Relaxed structures from a DFT study of interstitial H at the metastable form of the coincidence interface of NiAl(110) with N-terminated wurtzite AlN(000-1)

They can include metastable forms and reference structures, such as a clean host or a free molecule. Learned potentials proposed many of the starting structures, and made any amorphous part.

A slab (Al98HN44Ni54, net moment 5.8 μB), relaxed in r2SCAN with the first 38 atoms held:
197
Lattice="0 8.0993 0 -11.4542 0 0 0 0 35.63" pbc="T T F"
N -9.821 0.411 13.834
N -4.625 1.876 13.835
N -7.736 2.589 13.781
N -10.871 3.323 13.76
N -2.55 4.084 13.802
N -5.661 4.83 13.828
N -8.753 5.549 13.825
N -0.423 6.28 13.809
N -3.589 7.029 13.772
N -6.723 7.764 13.758
N -1.492 1.144 13.863
Al -2.197 5.852 14.303
Al -3.248 0.661 14.429
Al -6.376 1.395 14.372
Al -9.485 2.189 14.405
Al -10.5 5.042 14.375
Al -5.342 6.616 14.374
Al -1.157 2.929 14.454
Al -4.289 3.638 14.496
Al -7.391 4.315 14.469
Al -8.442 7.317 14.474
Al -0.1 8.026 14.504
Ni -9.312 3.598 16.742
Ni -6.408 7.71 16.663
Ni -3.569 7.716 16.778
Al -7.868 1.613 16.922
Al -4.984 1.639 16.898
Al -2.144 1.629 16.937
Ni -6.478 3.649 16.888
Ni -0.73 3.635 16.87
Ni -3.63 3.664 16.94
Ni -9.245 7.667 16.92
Al -10.753 1.602 16.951
Al -10.72 5.675 17.004
Al -7.865 5.667 16.959
Al -5.024 5.658 16.972
Al -2.141 5.668 17.018
Ni -0.677 7.699 16.954
H -8.458 7.348 5.38
N -8.447 7.345 6.403
N -4.287 3.668 6.54
N -10.53 5.139 6.525
N -0.111 8.075 6.504
N -3.242 0.728 6.624
N -6.375 1.446 6.555
N -9.487 2.192 6.631
N -1.162 2.923 6.632
N -7.41 4.406 6.621
N -2.202 5.878 6.641
N -5.333 6.615 6.556
Al -9.872 0.396 6.946
Al -1.439 1.107 6.948
Al -4.667 1.938 6.924
Al -5.611 4.865 6.923
Al -8.839 5.586 6.949
Al -0.395 6.334 6.91
Al -6.671 7.797 6.935
Al -7.696 2.6 6.968
Al -10.854 3.437 6.97
Al -2.59 4.09 6.974
Al -3.635 7.046 6.978
N -9.802 0.396 8.879
N -1.503 1.152 8.892
N -4.602 1.863 8.896
N -7.756 2.631 8.905
N -10.867 3.33 8.912
N -2.523 4.092 8.912
N -5.672 4.811 8.894
N -8.767 5.577 8.882
N -0.46 6.294 8.905
N -3.561 7.034 8.921
N -6.728 7.763 8.894
Al -3.237 0.702 9.441
Al -6.36 1.424 9.376
Al -9.488 2.151 9.431
Al -1.161 2.898 9.439
Al -4.289 3.632 9.395
Al -7.407 4.388 9.432
Al -10.525 5.115 9.382
Al -2.185 5.85 9.442
Al -5.339 6.58 9.378
Al -0.114 8.057 9.389
Al -8.446 7.32 9.451
N -6.363 1.451 11.325
N -9.49 2.175 11.345
N -4.292 3.66 11.337
N -10.519 5.129 11.335
N -5.332 6.601 11.325
N -0.121 8.087 11.342
N -3.238 0.723 11.366
N -1.17 2.917 11.353
N -7.409 4.395 11.353
N -2.197 5.866 11.37
N -8.465 7.338 11.357
Al -6.71 7.789 11.84
Al -9.834 0.426 11.907
Al -1.493 1.164 11.919
Al -4.626 1.907 11.884
Al -7.742 2.629 11.859
Al -10.871 3.365 11.852
Al -2.552 4.098 11.882
Al -5.662 4.845 11.887
Al -8.777 5.578 11.897
Al -0.436 6.321 11.869
Al -3.59 7.057 11.85
Al -10.716 3.633 18.892
Al -7.886 3.632 18.89
Al -5.026 3.645 18.93
Al -2.144 3.646 18.926
Al -10.715 7.691 18.94
Al -7.833 7.693 18.891
Al -5.023 7.704 18.854
Al -2.169 7.701 18.913
Ni -9.284 1.591 18.953
Ni -6.434 1.634 18.952
Ni -3.597 1.637 18.979
Ni -0.718 1.614 18.978
Ni -9.267 5.666 18.99
Ni -6.448 5.654 18.996
Ni -3.607 5.677 18.971
Ni -0.698 5.671 18.974
Ni -9.292 3.641 20.931
Ni -0.702 3.642 20.936
Ni -6.436 7.694 20.931
Ni -3.597 7.7 20.934
Al -10.721 1.618 20.966
Al -7.865 1.616 20.971
Al -5.019 1.618 20.974
Al -2.151 1.619 20.973
Ni -6.448 3.644 20.965
Ni -3.587 3.646 20.967
Al -10.725 5.667 20.976
Al -7.866 5.668 20.99
Al -5.011 5.673 20.982
Al -2.149 5.673 20.971
Ni -9.28 7.692 20.966
Ni -0.712 7.696 20.962
Ni -9.292 1.613 22.992
Ni -6.444 1.629 22.995
Ni -3.594 1.62 22.988
Ni -0.699 1.612 22.975
Al -10.719 3.644 22.983
Al -7.883 3.641 22.993
Al -5.021 3.643 22.995
Al -2.132 3.644 22.971
Ni -9.298 5.677 22.997
Ni -6.439 5.655 22.992
Ni -3.581 5.664 22.993
Ni -0.709 5.676 22.986
Al -10.718 7.694 22.99
Al -7.855 7.696 23.007
Al -5.026 7.694 22.998
Al -2.156 7.694 22.983
Al -10.713 1.619 25.002
Al -7.866 1.617 25.017
Al -5.036 1.618 25.027
Al -2.146 1.616 24.963
Ni -6.477 3.647 25.045
Ni -3.571 3.641 24.988
Ni -0.693 3.638 25.008
Al -10.738 5.668 24.996
Al -7.861 5.672 24.998
Al -5.013 5.675 25.009
Al -2.138 5.675 24.996
Ni -3.606 7.699 25.029
Ni -0.684 7.699 25.011
Ni -9.282 3.646 25.069
Ni -9.279 7.689 25.066
Ni -6.463 7.697 25.102
Ni -0.729 1.621 26.94
Ni -9.316 5.678 26.931
Ni -9.295 1.603 26.992
Ni -3.548 1.603 26.974
Al -4.974 3.643 26.975
Al -2.149 3.655 26.991
Ni -6.432 5.661 26.988
Ni -3.571 5.7 27.007
Ni -0.695 5.674 27.019
Al -2.128 7.692 26.981
Ni -6.495 1.643 27.055
Al -10.702 3.638 27.088
Al -10.686 7.697 27.103
Al -5.066 7.713 27.122
Al -7.915 3.635 27.212
Al -7.881 7.674 27.229
Ni -6.204 3.698 28.898
Ni -3.537 3.669 28.924
Ni -0.793 3.664 28.905
Ni -7.956 5.494 28.852
Ni -3.499 7.705 28.907
Ni -0.782 7.689 28.912
Al -10.839 1.626 28.962
Al -4.943 1.632 29.035
Al -10.634 5.661 29.017
Al -5.018 5.732 29.072
Al -2.14 5.679 29.148
Al -2.144 1.633 29.151

A slab (Al98HN44Ni54, net moment 5.8 μB), relaxed in r2SCAN with the first 38 atoms held:
197
Lattice="0 8.0993 0 -11.4542 0 0 0 0 35.63" pbc="T T F"
N -9.821 0.411 13.834
N -4.625 1.876 13.835
N -7.736 2.589 13.781
N -10.871 3.323 13.76
N -2.55 4.084 13.802
N -5.661 4.83 13.828
N -8.753 5.549 13.825
N -0.423 6.28 13.809
N -3.589 7.029 13.772
N -6.723 7.764 13.758
N -1.492 1.144 13.863
Al -2.197 5.852 14.303
Al -3.248 0.661 14.429
Al -6.376 1.395 14.372
Al -9.485 2.189 14.405
Al -10.5 5.042 14.375
Al -5.342 6.616 14.374
Al -1.157 2.929 14.454
Al -4.289 3.638 14.496
Al -7.391 4.315 14.469
Al -8.442 7.317 14.474
Al -0.1 8.026 14.504
Ni -9.312 3.598 16.742
Ni -6.408 7.71 16.663
Ni -3.569 7.716 16.778
Al -7.868 1.613 16.922
Al -4.984 1.639 16.898
Al -2.144 1.629 16.937
Ni -6.478 3.649 16.888
Ni -0.73 3.635 16.87
Ni -3.63 3.664 16.94
Ni -9.245 7.667 16.92
Al -10.753 1.602 16.951
Al -10.72 5.675 17.004
Al -7.865 5.667 16.959
Al -5.024 5.658 16.972
Al -2.141 5.668 17.018
Ni -0.677 7.699 16.954
H -6.368 1.461 5.383
N -6.369 1.449 6.405
N -9.483 2.198 6.548
N -4.286 3.667 6.509
N -10.529 5.138 6.548
N -5.323 6.62 6.523
N -0.122 8.075 6.536
N -3.246 0.73 6.628
N -1.157 2.93 6.629
N -7.397 4.4 6.624
N -2.199 5.88 6.642
N -8.446 7.36 6.628
Al -9.873 0.472 6.924
Al -10.811 3.39 6.929
Al -5.593 4.872 6.9
Al -0.397 6.33 6.935
Al -1.45 1.122 6.96
Al -4.628 1.966 6.952
Al -7.778 2.608 6.968
Al -2.598 4.09 6.961
Al -8.829 5.57 6.964
Al -3.638 7.044 6.969
Al -6.646 7.762 6.955
N -9.818 0.388 8.894
N -1.508 1.155 8.898
N -4.631 1.858 8.883
N -7.713 2.61 8.892
N -10.875 3.342 8.907
N -2.526 4.091 8.907
N -5.67 4.82 8.887
N -8.762 5.557 8.901
N -0.461 6.295 8.91
N -3.558 7.037 8.918
N -6.714 7.795 8.888
Al -3.243 0.703 9.439
Al -9.483 2.156 9.38
Al -1.158 2.907 9.436
Al -4.293 3.638 9.383
Al -7.391 4.372 9.431
Al -10.529 5.11 9.392
Al -2.188 5.847 9.442
Al -5.333 6.582 9.372
Al -8.451 7.323 9.428
Al -0.117 8.058 9.401
Al -6.359 1.431 9.454
N -9.486 2.178 11.323
N -4.293 3.657 11.33
N -10.519 5.132 11.34
N -5.333 6.602 11.321
N -8.459 7.338 11.347
N -0.125 8.087 11.348
N -3.243 0.727 11.362
N -6.361 1.449 11.357
N -1.171 2.918 11.353
N -7.406 4.391 11.352
N -2.199 5.867 11.37
Al -10.868 3.363 11.845
Al -3.591 7.059 11.849
Al -9.831 0.429 11.893
Al -1.494 1.166 11.919
Al -4.62 1.91 11.899
Al -7.75 2.631 11.865
Al -2.551 4.099 11.88
Al -5.661 4.844 11.885
Al -8.775 5.579 11.891
Al -0.437 6.321 11.873
Al -6.712 7.781 11.851
Al -10.716 3.633 18.892
Al -7.886 3.632 18.89
Al -5.026 3.645 18.93
Al -2.144 3.646 18.926
Al -10.715 7.69 18.94
Al -7.833 7.692 18.891
Al -5.023 7.704 18.854
Al -2.169 7.701 18.913
Ni -9.284 1.59 18.953
Ni -6.434 1.634 18.952
Ni -3.597 1.637 18.979
Ni -0.718 1.614 18.978
Ni -9.267 5.665 18.99
Ni -6.448 5.654 18.996
Ni -3.607 5.677 18.971
Ni -0.698 5.671 18.974
Ni -9.292 3.64 20.931
Ni -0.702 3.641 20.936
Ni -6.436 7.693 20.931
Ni -3.597 7.699 20.934
Al -10.721 1.617 20.966
Al -7.865 1.615 20.971
Al -5.019 1.618 20.974
Al -2.151 1.619 20.973
Ni -6.448 3.643 20.965
Ni -3.587 3.645 20.967
Al -10.725 5.666 20.976
Al -7.866 5.668 20.99
Al -5.011 5.673 20.982
Al -2.149 5.672 20.971
Ni -9.28 7.691 20.966
Ni -0.712 7.696 20.962
Ni -9.293 1.612 22.992
Ni -6.444 1.628 22.995
Ni -3.594 1.619 22.988
Ni -0.699 1.611 22.975
Al -10.719 3.643 22.983
Al -7.883 3.64 22.993
Al -5.021 3.642 22.995
Al -2.132 3.643 22.971
Ni -9.298 5.677 22.997
Ni -6.439 5.654 22.992
Ni -3.581 5.663 22.993
Ni -0.709 5.675 22.986
Al -10.718 7.693 22.99
Al -7.855 7.695 23.007
Al -5.026 7.693 22.998
Al -2.156 7.693 22.983
Al -10.713 1.618 25.002
Al -7.867 1.616 25.017
Al -5.036 1.617 25.027
Al -2.147 1.615 24.963
Ni -6.477 3.646 25.045
Ni -3.571 3.64 24.988
Ni -0.693 3.638 25.008
Al -10.738 5.667 24.996
Al -7.861 5.671 24.998
Al -5.014 5.674 25.009
Al -2.138 5.674 24.996
Ni -3.606 7.699 25.029
Ni -0.684 7.698 25.011
Ni -9.282 3.645 25.069
Ni -9.279 7.689 25.066
Ni -6.463 7.697 25.102
Ni -0.729 1.62 26.94
Ni -9.316 5.678 26.931
Ni -9.295 1.602 26.992
Ni -3.548 1.603 26.974
Al -4.974 3.642 26.975
Al -2.149 3.655 26.991
Ni -6.432 5.66 26.988
Ni -3.571 5.699 27.007
Ni -0.695 5.673 27.019
Al -2.128 7.692 26.981
Ni -6.495 1.643 27.055
Al -10.703 3.637 27.088
Al -10.686 7.696 27.103
Al -5.066 7.712 27.122
Al -7.915 3.634 27.212
Al -7.881 7.673 27.229
Ni -6.204 3.697 28.898
Ni -3.537 3.669 28.924
Ni -0.793 3.663 28.905
Ni -7.956 5.493 28.852
Ni -3.499 7.705 28.908
Ni -0.782 7.688 28.912
Al -10.839 1.625 28.962
Al -4.943 1.631 29.035
Al -10.635 5.66 29.017
Al -5.018 5.731 29.071
Al -2.14 5.679 29.148
Al -2.145 1.632 29.151

A slab (Al98HN44Ni54, net moment 6.8 μB), relaxed in r2SCAN with the first 38 atoms held:
197
Lattice="0 8.0993 0 -11.4542 0 0 0 0 35.63" pbc="T T F"
N -9.821 0.411 13.834
N -4.625 1.876 13.835
N -7.736 2.589 13.781
N -10.871 3.323 13.76
N -2.55 4.084 13.802
N -5.661 4.83 13.828
N -8.753 5.549 13.825
N -0.423 6.28 13.809
N -3.589 7.029 13.772
N -6.723 7.764 13.758
N -1.492 1.144 13.863
Al -2.197 5.852 14.303
Al -3.248 0.661 14.429
Al -6.376 1.395 14.372
Al -9.485 2.189 14.405
Al -10.5 5.042 14.375
Al -5.342 6.616 14.374
Al -1.157 2.929 14.454
Al -4.289 3.638 14.496
Al -7.391 4.315 14.469
Al -8.442 7.317 14.474
Al -0.1 8.026 14.504
Ni -9.312 3.598 16.742
Ni -6.408 7.71 16.663
Ni -3.569 7.716 16.778
Al -7.868 1.613 16.922
Al -4.984 1.639 16.898
Al -2.144 1.629 16.937
Ni -6.478 3.649 16.888
Ni -0.73 3.635 16.87
Ni -3.63 3.664 16.94
Ni -9.245 7.667 16.92
Al -10.753 1.602 16.951
Al -10.72 5.675 17.004
Al -7.865 5.667 16.959
Al -5.024 5.658 16.972
Al -2.141 5.668 17.018
Ni -0.677 7.699 16.954
N -6.367 1.45 6.546
N -4.283 3.671 6.541
N -10.532 5.139 6.515
N -0.119 8.079 6.5
N -3.243 0.728 6.624
N -9.49 2.199 6.629
N -1.165 2.924 6.631
N -7.407 4.399 6.618
N -2.197 5.879 6.639
N -5.324 6.611 6.552
N -8.447 7.353 6.626
Al -9.89 0.412 6.948
Al -1.443 1.11 6.947
Al -4.662 1.942 6.921
Al -5.611 4.864 6.919
Al -0.391 6.337 6.904
Al -6.646 7.802 6.928
Al -7.696 2.594 6.961
Al -10.859 3.439 6.965
Al -2.587 4.093 6.974
Al -8.841 5.564 6.952
Al -3.629 7.045 6.976
N -9.813 0.405 8.892
N -1.506 1.153 8.892
N -4.601 1.864 8.894
N -7.755 2.628 8.901
N -10.869 3.333 8.91
N -2.522 4.093 8.912
N -5.671 4.809 8.892
N -8.77 5.562 8.896
N -0.459 6.295 8.902
N -3.558 7.034 8.92
N -6.716 7.764 8.903
Al -3.238 0.702 9.441
Al -6.358 1.428 9.38
Al -9.488 2.158 9.433
Al -1.162 2.898 9.439
Al -4.287 3.633 9.395
Al -7.402 4.382 9.434
Al -10.53 5.114 9.389
Al -2.183 5.85 9.442
Al -5.333 6.575 9.38
Al -8.447 7.32 9.43
Al -0.121 8.058 9.394
N -6.363 1.452 11.326
N -9.49 2.177 11.346
N -4.291 3.659 11.337
N -10.521 5.129 11.338
N -5.331 6.599 11.326
N -8.465 7.338 11.348
N -0.123 8.087 11.344
N -3.239 0.724 11.365
N -1.17 2.917 11.353
N -7.407 4.394 11.354
N -2.197 5.866 11.37
Al -6.712 7.788 11.837
Al -9.833 0.425 11.903
Al -1.494 1.164 11.92
Al -4.625 1.907 11.886
Al -7.742 2.629 11.862
Al -10.872 3.365 11.855
Al -2.551 4.099 11.882
Al -5.661 4.844 11.888
Al -8.776 5.579 11.894
Al -0.437 6.321 11.872
Al -3.59 7.057 11.851
Al -10.715 3.633 18.893
Al -7.885 3.632 18.891
Al -5.026 3.645 18.931
Al -2.144 3.646 18.926
Al -10.716 7.691 18.94
Al -7.833 7.693 18.89
Al -5.023 7.705 18.854
Al -2.169 7.701 18.912
Ni -9.283 1.59 18.954
Ni -6.434 1.634 18.954
Ni -3.598 1.638 18.979
Ni -0.719 1.615 18.978
Ni -9.267 5.665 18.991
Ni -6.448 5.654 18.997
Ni -3.607 5.677 18.97
Ni -0.698 5.671 18.974
Ni -9.292 3.64 20.935
Ni -0.703 3.643 20.936
Ni -6.435 7.694 20.931
Ni -3.596 7.7 20.934
Al -10.723 1.618 20.965
Al -7.863 1.617 20.971
Al -5.018 1.619 20.975
Al -2.151 1.62 20.974
Ni -6.448 3.645 20.969
Ni -3.586 3.646 20.968
Al -10.726 5.667 20.975
Al -7.866 5.668 20.989
Al -5.01 5.673 20.981
Al -2.15 5.673 20.97
Ni -9.28 7.693 20.964
Ni -0.713 7.696 20.961
Ni -9.295 1.613 22.984
Ni -6.44 1.629 22.996
Ni -3.593 1.62 22.989
Ni -0.699 1.612 22.973
Al -10.718 3.644 22.986
Al -7.883 3.642 22.999
Al -5.021 3.642 22.999
Al -2.133 3.643 22.974
Ni -9.295 5.681 22.991
Ni -6.439 5.657 22.985
Ni -3.582 5.663 22.991
Ni -0.71 5.675 22.983
Al -10.719 7.694 22.988
Al -7.854 7.696 23.007
Al -5.025 7.695 22.999
Al -2.157 7.693 22.982
Al -10.707 1.619 25
Al -7.87 1.616 25.001
Al -5.041 1.618 25.038
Al -2.142 1.616 24.965
Ni -3.572 3.634 24.993
Ni -0.692 3.636 25.01
Al -10.744 5.667 24.988
Al -7.859 5.669 24.997
Al -5.008 5.673 25.004
Al -2.14 5.673 24.994
Ni -3.604 7.704 25.032
Ni -0.688 7.699 25.008
Ni -9.282 3.642 25.087
Ni -6.476 3.642 25.056
Ni -9.281 7.689 25.067
Ni -6.46 7.699 25.106
Ni -0.705 1.624 26.939
Ni -9.351 5.682 26.928
Ni -9.267 1.601 27.035
Ni -3.536 1.608 26.974
Al -4.969 3.632 26.98
Al -2.144 3.655 26.994
Ni -6.389 5.668 26.993
Ni -3.566 5.704 27.008
Ni -0.704 5.677 27.018
Al -2.124 7.7 26.984
Ni -6.567 1.647 27.115
Al -10.704 3.64 27.098
Al -10.7 7.701 27.097
Al -5.058 7.732 27.123
Al -7.903 3.703 27.186
Al -7.882 7.599 27.173
H -7.96 1.293 27.99
Ni -7.961 5.513 28.837
Ni -6.191 3.74 28.9
Ni -3.529 3.688 28.926
Ni -0.791 3.68 28.914
Ni -3.496 7.725 28.91
Ni -0.781 7.7 28.918
Al -10.876 1.637 28.989
Al -4.923 1.662 29.042
Al -10.641 5.676 29.021
Al -4.999 5.759 29.082
Al -2.147 1.649 29.152
Al -2.139 5.696 29.154

A slab (Al98HN44Ni54, net moment 6.3 μB), relaxed in r2SCAN with the first 38 atoms held:
197
Lattice="0 8.0993 0 -11.4542 0 0 0 0 35.63" pbc="T T F"
N -9.821 0.411 13.834
N -4.625 1.876 13.835
N -7.736 2.589 13.781
N -10.871 3.323 13.76
N -2.55 4.084 13.802
N -5.661 4.83 13.828
N -8.753 5.549 13.825
N -0.423 6.28 13.809
N -3.589 7.029 13.772
N -6.723 7.764 13.758
N -1.492 1.144 13.863
Al -2.197 5.852 14.303
Al -3.248 0.661 14.429
Al -6.376 1.395 14.372
Al -9.485 2.189 14.405
Al -10.5 5.042 14.375
Al -5.342 6.616 14.374
Al -1.157 2.929 14.454
Al -4.289 3.638 14.496
Al -7.391 4.315 14.469
Al -8.442 7.317 14.474
Al -0.1 8.026 14.504
Ni -9.312 3.598 16.742
Ni -6.408 7.71 16.663
Ni -3.569 7.716 16.778
Al -7.868 1.613 16.922
Al -4.984 1.639 16.898
Al -2.144 1.629 16.937
Ni -6.478 3.649 16.888
Ni -0.73 3.635 16.87
Ni -3.63 3.664 16.94
Ni -9.245 7.667 16.92
Al -10.753 1.602 16.951
Al -10.72 5.675 17.004
Al -7.865 5.667 16.959
Al -5.024 5.658 16.972
Al -2.141 5.668 17.018
Ni -0.677 7.699 16.954
N -6.366 1.45 6.546
N -4.283 3.671 6.541
N -10.532 5.139 6.515
N -0.119 8.079 6.5
N -3.243 0.728 6.624
N -9.49 2.199 6.629
N -1.165 2.924 6.631
N -7.407 4.399 6.618
N -2.197 5.879 6.64
N -5.324 6.611 6.551
N -8.446 7.353 6.626
Al -9.891 0.412 6.948
Al -1.443 1.11 6.947
Al -4.662 1.942 6.921
Al -5.611 4.865 6.918
Al -0.391 6.337 6.904
Al -6.646 7.802 6.928
Al -7.696 2.594 6.961
Al -10.859 3.44 6.965
Al -2.588 4.093 6.974
Al -8.842 5.564 6.952
Al -3.63 7.045 6.976
N -9.813 0.405 8.892
N -1.506 1.153 8.892
N -4.601 1.864 8.894
N -7.754 2.628 8.901
N -10.869 3.333 8.91
N -2.522 4.093 8.911
N -5.671 4.809 8.892
N -8.769 5.562 8.896
N -0.459 6.295 8.902
N -3.558 7.034 8.92
N -6.716 7.764 8.903
Al -3.238 0.702 9.441
Al -6.358 1.428 9.38
Al -9.488 2.158 9.433
Al -1.162 2.898 9.439
Al -4.287 3.633 9.395
Al -7.402 4.382 9.434
Al -10.53 5.114 9.389
Al -2.183 5.85 9.442
Al -5.333 6.575 9.38
Al -8.447 7.32 9.431
Al -0.121 8.058 9.394
N -6.363 1.452 11.326
N -9.49 2.177 11.346
N -4.291 3.659 11.337
N -10.521 5.129 11.337
N -5.331 6.599 11.325
N -8.465 7.338 11.349
N -0.123 8.087 11.344
N -3.239 0.724 11.366
N -1.17 2.917 11.353
N -7.407 4.394 11.354
N -2.197 5.866 11.37
Al -6.712 7.788 11.837
Al -9.833 0.425 11.903
Al -1.493 1.164 11.92
Al -4.625 1.907 11.886
Al -7.742 2.629 11.862
Al -10.872 3.365 11.854
Al -2.551 4.099 11.882
Al -5.661 4.844 11.888
Al -8.776 5.579 11.894
Al -0.437 6.321 11.871
Al -3.59 7.057 11.851
Al -10.716 3.633 18.892
Al -7.886 3.632 18.89
Al -5.026 3.645 18.929
Al -2.144 3.646 18.925
Al -10.715 7.691 18.941
Al -7.833 7.693 18.891
Al -5.023 7.705 18.854
Al -2.169 7.702 18.912
Ni -9.284 1.591 18.953
Ni -6.434 1.635 18.953
Ni -3.598 1.637 18.979
Ni -0.718 1.614 18.979
Ni -9.267 5.665 18.989
Ni -6.447 5.654 18.996
Ni -3.607 5.677 18.972
Ni -0.699 5.671 18.973
Ni -9.292 3.642 20.931
Ni -0.704 3.643 20.934
Ni -6.435 7.694 20.931
Ni -3.598 7.7 20.934
Al -10.722 1.618 20.967
Al -7.866 1.616 20.971
Al -5.019 1.619 20.974
Al -2.151 1.62 20.973
Ni -6.447 3.644 20.963
Ni -3.587 3.645 20.966
Al -10.727 5.667 20.975
Al -7.865 5.669 20.989
Al -5.01 5.674 20.983
Al -2.151 5.673 20.972
Ni -9.28 7.692 20.967
Ni -0.714 7.697 20.961
Ni -9.294 1.614 22.998
Ni -6.442 1.631 22.991
Ni -3.593 1.621 22.987
Ni -0.702 1.612 22.977
Al -10.722 3.644 22.979
Al -7.881 3.641 22.989
Al -5.019 3.644 22.997
Al -2.133 3.645 22.974
Ni -9.295 5.678 22.992
Ni -6.434 5.656 22.993
Ni -3.584 5.666 22.998
Ni -0.714 5.677 22.986
Al -10.721 7.694 22.986
Al -7.852 7.697 23.005
Al -5.026 7.694 23.001
Al -2.156 7.694 22.986
Al -10.712 1.619 25.005
Al -7.866 1.617 25.016
Al -5.036 1.618 25.027
Al -2.149 1.615 24.963
Ni -6.476 3.647 25.043
Ni -3.572 3.645 24.989
Ni -0.689 3.637 25.014
Al -10.746 5.667 24.982
Al -7.853 5.672 24.993
Al -5.019 5.676 25.024
Al -2.136 5.675 25.001
Ni -3.606 7.697 25.034
Ni -0.678 7.698 25.018
Ni -9.286 3.646 25.052
Ni -9.282 7.69 25.051
Ni -6.463 7.697 25.107
Ni -0.73 1.62 26.938
Ni -9.325 5.677 26.883
Ni -9.29 1.602 26.994
Ni -3.554 1.603 26.974
Al -4.975 3.647 26.976
Al -2.15 3.653 26.986
Ni -6.463 5.656 27.032
Ni -3.559 5.7 27.014
Ni -0.678 5.674 27.037
Al -2.128 7.695 26.981
Ni -6.498 1.646 27.052
Al -10.696 3.636 27.093
Al -10.677 7.699 27.112
Al -5.072 7.71 27.129
Al -7.924 3.641 27.201
Al -7.886 7.669 27.219
Ni -6.216 3.711 28.887
Ni -3.53 3.673 28.923
Ni -0.805 3.664 28.9
Ni -8.025 5.494 28.909
Ni -3.497 7.706 28.907
Ni -0.787 7.689 28.91
Al -10.845 1.628 28.964
Al -4.948 1.644 29.03
Al -10.625 5.655 29.029
Al -5.007 5.729 29.073
Al -2.148 1.632 29.152
Al -2.134 5.682 29.171
H -9.198 5.598 30.025
